Relaxed surfaces of Pt3Ag2Au4 (C2/m)

Miller indices refer to the conventional cell with roughly a = 4.9 Å, b = 8.5 Å, c = 7.1 Å, beta = 90.0°. A slab's termination, or an adsorbate's site, needn't be the most stable one. Unless it was free, the lattice is the bulk crystal's, which may come from another functional.

A (001) slab (4 Ag, 8 Au and 6 Pt atoms), relaxed in r2SCAN+rVV10:
18
Lattice="4.902 0 0 -2.4465 4.2478 0 0 0 26.1096" pbc="T T F"
Ag 1.639 2.836 7.105
Au 1.636 0.005 7.202
Au -0.812 1.42 7.202
Pt 2.445 1.416 9.534
Pt 0.007 2.825 9.534
Pt 2.443 4.227 9.532
Ag 0.8 1.383 11.867
Au 3.252 2.8 11.865
Au 0.803 4.215 11.865
Au 4.053 1.356 14.244
Ag 1.603 2.773 14.242
Au -0.847 4.189 14.244
Pt 2.396 1.331 16.576
Pt -0.043 2.74 16.576
Pt 2.415 4.177 16.578
Au 3.214 2.736 18.908
Au 0.767 4.151 18.908
Ag 0.763 1.32 19.004

A (13-1) slab (10 Ag, 20 Au and 15 Pt atoms), relaxed in r2SCAN+rVV10:
45
Lattice="8.4956 0 0 4.1586 7.4328 0 0 0 23.6932" pbc="T T F"
Ag 1.386 0.956 7.014
Au 4.227 0.958 7.05
Au 7.053 0.964 7.036
Ag 2.768 3.502 7.043
Au 5.601 3.504 7.068
Au 8.419 3.513 7.084
Pt 4.145 5.972 7.397
Pt 6.991 5.965 7.386
Pt 9.811 5.991 7.379
Au 2.803 1.693 9.418
Ag 5.639 1.698 9.426
Au 8.47 1.691 9.431
Au 4.189 4.173 9.523
Ag 7.017 4.174 9.533
Au 9.855 4.178 9.508
Pt 5.574 6.693 9.61
Pt 8.4 6.685 9.622
Pt 11.234 6.694 9.613
Pt 0 0 11.847
Pt 5.665 0 11.842
Ag 1.392 2.474 11.799
Au 4.215 2.471 11.799
Au 7.055 2.465 11.803
Pt 2.831 0 11.851
Au 5.599 4.968 11.891
Au 8.439 4.962 11.894
Ag 11.262 4.959 11.894
Pt 1.42 0.739 14.08
Pt 4.254 0.748 14.071
Pt 7.08 0.74 14.084
Au 2.799 3.255 14.185
Ag 5.638 3.259 14.16
Au 8.465 3.26 14.17
Au 4.184 5.742 14.262
Ag 7.015 5.735 14.267
Au 9.852 5.74 14.275
Pt 2.843 1.442 16.314
Pt 5.663 1.468 16.307
Pt 8.509 1.461 16.296
Au 4.235 3.92 16.609
Au 7.053 3.929 16.626
Au 8.427 6.474 16.643
Ag 9.886 3.931 16.65
Au 5.602 6.469 16.657
Ag 11.268 6.477 16.679

A (201) slab (10 Ag, 20 Au and 15 Pt atoms), relaxed in r2SCAN+rVV10:
45
Lattice="8.4879 0 0 4.244 7.4863 0 0 0 23.6293" pbc="T T F"
Ag 4.244 4.034 7.018
Au 5.658 6.593 7.047
Ag 8.488 6.58 6.994
Au 11.317 6.593 7.047
Au 7.076 4.014 7.079
Au 9.9 4.014 7.079
Pt 2.817 1.539 7.386
Pt 5.671 1.539 7.386
Pt 8.488 1.527 7.356
Ag 4.244 5.811 9.401
Au 7.077 5.822 9.413
Au 9.899 5.822 9.413
Au 2.836 3.324 9.506
Au 5.652 3.324 9.506
Ag 8.488 3.314 9.505
Pt 1.411 0.788 9.599
Pt 4.244 0.772 9.576
Pt 7.077 0.788 9.599
Pt 0 0 11.815
Pt 2.832 0 11.815
Pt 5.656 0 11.815
Au 5.659 5.001 11.769
Ag 8.488 5.002 11.772
Au 11.317 5.001 11.769
Au 1.415 2.485 11.86
Ag 4.244 2.484 11.857
Au 7.073 2.485 11.86
Pt 5.655 6.698 14.03
Pt 11.321 6.698 14.03
Ag 4.244 4.172 14.124
Au 7.08 4.162 14.123
Au 9.896 4.162 14.123
Pt 8.488 6.715 14.053
Au 2.833 1.664 14.216
Au 5.655 1.664 14.216
Ag 8.488 1.675 14.228
Pt 7.061 5.947 16.244
Pt 9.915 5.947 16.244
Pt 4.244 5.959 16.274
Au 1.415 0.894 16.582
Ag 4.244 0.907 16.635
Au 7.073 0.894 16.582
Au 2.832 3.473 16.55
Au 5.656 3.473 16.55
Ag 8.488 3.453 16.611

A (130) slab (10 Ag, 20 Au and 15 Pt atoms), relaxed in r2SCAN+rVV10:
45
Lattice="7.0361 0 0 0.1108 8.4949 0 0 0 25.841" pbc="T T F"
Ag 5.122 1.446 7.202
Au 5.316 7.084 7.242
Au 5.217 4.303 7.264
Pt 0.259 0.034 8.286
Pt 0.306 2.845 8.277
Pt 0.374 5.652 8.289
Au 2.68 4.238 8.445
Ag 2.728 7.078 8.407
Au 2.593 1.413 8.553
Au 4.777 0.01 9.648
Au 4.839 2.834 9.656
Ag 4.854 5.682 9.679
Pt 0.091 1.423 10.595
Pt 0.121 4.255 10.6
Pt 0.168 7.086 10.58
Ag 2.447 2.831 11.146
Au 2.468 5.658 11.136
Au 2.515 8.486 11.159
Au 4.798 7.088 12.148
Ag 4.711 1.425 12.157
Au 4.748 4.246 12.153
Pt 0 0 12.921
Pt 0.044 2.83 12.918
Pt 7.103 5.665 12.923
Au 2.349 1.407 13.693
Au 2.399 4.248 13.688
Ag 2.435 7.07 13.684
Au 4.632 0.009 14.682
Au 4.679 2.837 14.705
Ag 4.7 5.664 14.695
Pt 7.026 4.24 15.241
Pt 7.056 7.072 15.246
Pt 6.979 1.409 15.261
Ag 2.293 2.813 16.162
Au 2.308 5.661 16.186
Au 2.37 8.485 16.193
Au 4.554 7.082 17.288
Ag 4.419 1.417 17.434
Au 4.467 4.257 17.396
Pt 6.773 2.843 17.552
Pt 6.841 5.65 17.564
Pt 6.888 8.461 17.555
Au 1.83 1.411 18.599
Au 1.929 4.192 18.577
Ag 2.025 7.049 18.639

A (001) slab (4 Ag, 8 Au and 6 Pt atoms), relaxed in r2SCAN:
18
Lattice="4.9261 0 0 -2.4587 4.2686 0 0 0 26.1746" pbc="T T F"
Ag 1.648 2.851 7.112
Au 1.644 0.008 7.211
Au -0.814 1.429 7.211
Pt 2.458 1.425 9.549
Pt 0.008 2.841 9.549
Pt 2.455 4.247 9.547
Ag 0.803 1.389 11.892
Au 3.267 2.812 11.891
Au 0.806 4.235 11.891
Au 4.069 1.357 14.284
Ag 1.608 2.781 14.283
Au -0.855 4.203 14.284
Pt 2.402 1.328 16.626
Pt -0.048 2.745 16.626
Pt 2.423 4.192 16.627
Au 3.224 2.741 18.964
Au 0.766 4.162 18.964
Ag 0.762 1.318 19.062

A (001) slab with O added as an adsorbate (12 Ag, 24 Au, 1 O and 18 Pt atoms), relaxed in r2SCAN with the first 27 atoms held:
55
Lattice="-7.3847 4.2686 0 -0.0087 -8.5372 0 0 0 26.1746" pbc="T T F"
Ag -3.287 -5.686 5.862
Ag -5.745 -1.417 5.862
Ag -0.819 -1.417 5.862
Au -0.822 -7.108 5.961
Au -5.749 -4.26 5.961
Au -0.823 -4.26 5.961
Au -3.281 -2.84 5.961
Au -3.282 0.008 5.961
Au -5.74 1.429 5.961
Pt -2.48 -4.291 8.297
Pt -4.935 -2.844 8.299
Pt -0.009 -2.844 8.299
Pt -7.386 -1.427 8.299
Pt -2.46 -1.427 8.299
Pt -4.939 -0.022 8.297
Pt -0.013 -0.022 8.297
Pt -2.468 1.425 8.299
Pt -4.918 2.841 8.299
Au -1.667 -5.725 10.641
Au -4.129 -4.302 10.641
Ag -6.591 -2.88 10.642
Ag -1.665 -2.88 10.642
Au -4.126 -1.456 10.641
Au -6.587 -0.034 10.641
Au -1.661 -0.034 10.641
Ag -4.123 1.389 10.642
Au -6.585 2.812 10.641
Au -0.867 -7.176 13.02
Ag -3.33 -5.753 13.029
Au -5.79 -4.345 13.016
Au -0.858 -4.333 13.019
Au -3.322 -2.907 13.002
Ag -5.784 -1.478 13.025
Ag -0.861 -1.486 13.025
Au -3.324 -0.06 13.022
Au -5.779 1.358 13.07
Pt -4.994 -2.939 15.333
Pt -0.062 -5.788 15.366
Pt -2.52 -4.329 15.363
Pt -0.086 -2.944 15.384
Pt -2.523 -1.541 15.366
Pt -4.967 -0.074 15.418
Pt -0.043 -0.077 15.362
Pt -2.535 1.323 15.364
Pt -4.972 2.743 15.419
Au -1.739 -5.807 17.673
Au -4.264 -4.45 17.679
Au -4.267 -1.44 17.68
Au -6.702 -0.083 17.727
Au -1.723 -0.085 17.675
Au -6.7 2.731 17.725
Ag -6.685 -2.943 17.789
Ag -1.699 -2.941 17.907
Ag -4.203 1.324 17.862
O -3.651 -2.946 18.99

A (001) slab with OH added as an adsorbate (12 Ag, 24 Au, 1 H, 1 O and 18 Pt atoms), relaxed in r2SCAN with the first 27 atoms held:
56
Lattice="-7.3847 4.2686 0 -0.0087 -8.5372 0 0 0 26.1746" pbc="T T F"
Ag -3.287 -5.686 5.862
Ag -5.745 -1.417 5.862
Ag -0.819 -1.417 5.862
Au -0.822 -7.108 5.961
Au -5.749 -4.26 5.961
Au -0.823 -4.26 5.961
Au -3.281 -2.84 5.961
Au -3.282 0.008 5.961
Au -5.74 1.429 5.961
Pt -2.48 -4.291 8.297
Pt -4.935 -2.844 8.299
Pt -0.009 -2.844 8.299
Pt -7.386 -1.427 8.299
Pt -2.46 -1.427 8.299
Pt -4.939 -0.022 8.297
Pt -0.013 -0.022 8.297
Pt -2.468 1.425 8.299
Pt -4.918 2.841 8.299
Au -1.667 -5.725 10.641
Au -4.129 -4.302 10.641
Ag -6.591 -2.88 10.642
Ag -1.665 -2.88 10.642
Au -4.126 -1.456 10.641
Au -6.587 -0.034 10.641
Au -1.661 -0.034 10.641
Ag -4.123 1.389 10.642
Au -6.585 2.812 10.641
Au -0.87 -7.186 13.016
Ag -3.32 -5.755 13.027
Au -5.782 -4.335 13.021
Au -0.857 -4.333 13.009
Au -3.321 -2.909 13.015
Ag -5.777 -1.484 13.023
Ag -0.855 -1.489 13.021
Au -5.778 1.359 13.019
Au -3.322 -0.059 13.073
Pt -0.042 -5.8 15.35
Pt -2.485 -4.351 15.373
Pt -0.06 -2.959 15.374
Pt -4.968 -2.949 15.36
Pt -2.499 -1.543 15.376
Pt -4.962 -0.081 15.407
Pt -0.036 -0.087 15.357
Pt -2.507 1.325 15.408
Pt -4.961 2.727 15.365
Au -1.726 -5.931 17.679
Au -4.149 -4.416 17.689
Au -4.101 -1.595 17.744
Au -1.654 -0.182 17.741
Au -6.474 -0.148 17.677
Au -6.58 2.722 17.691
Ag -6.582 -3.005 17.755
Ag -1.686 -2.95 17.81
Ag -4.123 1.277 17.861
O -0.689 -4.685 19.24
H -0.406 -5.139 20.043

A (001) slab with OH added as an adsorbate (12 Ag, 24 Au, 1 H, 1 O and 18 Pt atoms), relaxed in r2SCAN with the first 27 atoms held:
56
Lattice="-7.3847 4.2686 0 -0.0087 -8.5372 0 0 0 26.1746" pbc="T T F"
Ag -3.287 -5.686 5.862
Ag -5.745 -1.417 5.862
Ag -0.819 -1.417 5.862
Au -0.822 -7.108 5.961
Au -5.749 -4.26 5.961
Au -0.823 -4.26 5.961
Au -3.281 -2.84 5.961
Au -3.282 0.008 5.961
Au -5.74 1.429 5.961
Pt -2.48 -4.291 8.297
Pt -4.935 -2.844 8.299
Pt -0.009 -2.844 8.299
Pt -7.386 -1.427 8.299
Pt -2.46 -1.427 8.299
Pt -4.939 -0.022 8.297
Pt -0.013 -0.022 8.297
Pt -2.468 1.425 8.299
Pt -4.918 2.841 8.299
Au -1.667 -5.725 10.641
Au -4.129 -4.302 10.641
Ag -6.591 -2.88 10.642
Ag -1.665 -2.88 10.642
Au -4.126 -1.456 10.641
Au -6.587 -0.034 10.641
Au -1.661 -0.034 10.641
Ag -4.123 1.389 10.642
Au -6.585 2.812 10.641
Au -0.867 -7.17 13.02
Ag -3.327 -5.752 13.019
Au -5.784 -4.331 13.016
Au -3.325 -2.905 13.015
Ag -5.783 -1.486 13.028
Ag -0.856 -1.486 13.031
Au -3.321 -0.065 13.019
Au -5.785 1.359 13.022
Au -0.85 -4.329 13.055
Pt -0.056 -5.81 15.391
Pt -2.5 -4.341 15.352
Pt -5.009 -2.951 15.381
Pt -0.051 -2.928 15.419
Pt -2.526 -1.538 15.361
Pt -4.975 -0.076 15.371
Pt -0.044 -0.068 15.373
Pt -2.532 1.331 15.355
Pt -4.983 2.748 15.372
Au -1.726 -5.823 17.716
Au -4.111 -4.375 17.654
Au -4.192 -1.539 17.712
Au -6.642 -0.171 17.731
Au -1.784 -0.111 17.661
Au -6.716 2.65 17.703
Ag -1.743 -2.978 17.839
Ag -4.198 1.314 17.797
Ag -6.659 -2.957 17.906
O -6.426 -4.682 19.453
H -7.188 3.747 20.024

A (001) slab with OH added as an adsorbate (12 Ag, 24 Au, 1 H, 1 O and 18 Pt atoms), relaxed in r2SCAN with the first 27 atoms held:
56
Lattice="-7.3847 4.2686 0 -0.0087 -8.5372 0 0 0 26.1746" pbc="T T F"
Ag -3.287 -5.686 5.862
Ag -5.745 -1.417 5.862
Ag -0.819 -1.417 5.862
Au -0.822 -7.108 5.961
Au -5.749 -4.26 5.961
Au -0.823 -4.26 5.961
Au -3.281 -2.84 5.961
Au -3.282 0.008 5.961
Au -5.74 1.429 5.961
Pt -2.48 -4.291 8.297
Pt -4.935 -2.844 8.299
Pt -0.009 -2.844 8.299
Pt -7.386 -1.427 8.299
Pt -2.46 -1.427 8.299
Pt -4.939 -0.022 8.297
Pt -0.013 -0.022 8.297
Pt -2.468 1.425 8.299
Pt -4.918 2.841 8.299
Au -1.667 -5.725 10.641
Au -4.129 -4.302 10.641
Ag -6.591 -2.88 10.642
Ag -1.665 -2.88 10.642
Au -4.126 -1.456 10.641
Au -6.587 -0.034 10.641
Au -1.661 -0.034 10.641
Ag -4.123 1.389 10.642
Au -6.585 2.812 10.641
Ag -3.336 -5.751 13.02
Au -5.796 -4.328 13.019
Au -0.871 -4.341 13.021
Au -3.334 -2.906 13.023
Ag -5.794 -1.484 13.025
Ag -0.866 -1.478 13.028
Au -3.328 -0.064 13.014
Au -5.792 1.362 13.011
Au -0.861 -7.176 13.066
Pt -0.076 -5.776 15.417
Pt -2.541 -4.34 15.364
Pt -5.023 -2.939 15.371
Pt -0.099 -2.931 15.361
Pt -2.551 -1.51 15.367
Pt -5.009 -0.066 15.364
Pt -0.063 -0.075 15.416
Pt -2.554 1.331 15.354
Pt -5.013 2.748 15.367
Au -1.836 -5.799 17.725
Au -4.247 -4.351 17.709
Au -4.25 -1.525 17.707
Au -6.747 -0.168 17.706
Au -1.83 -0.076 17.733
Ag -4.242 1.333 17.741
Au -6.751 2.835 17.704
Ag -1.826 -2.935 17.771
Ag -6.719 -2.935 17.855
O -6.775 1.332 19.372
H -5.975 1.336 19.911
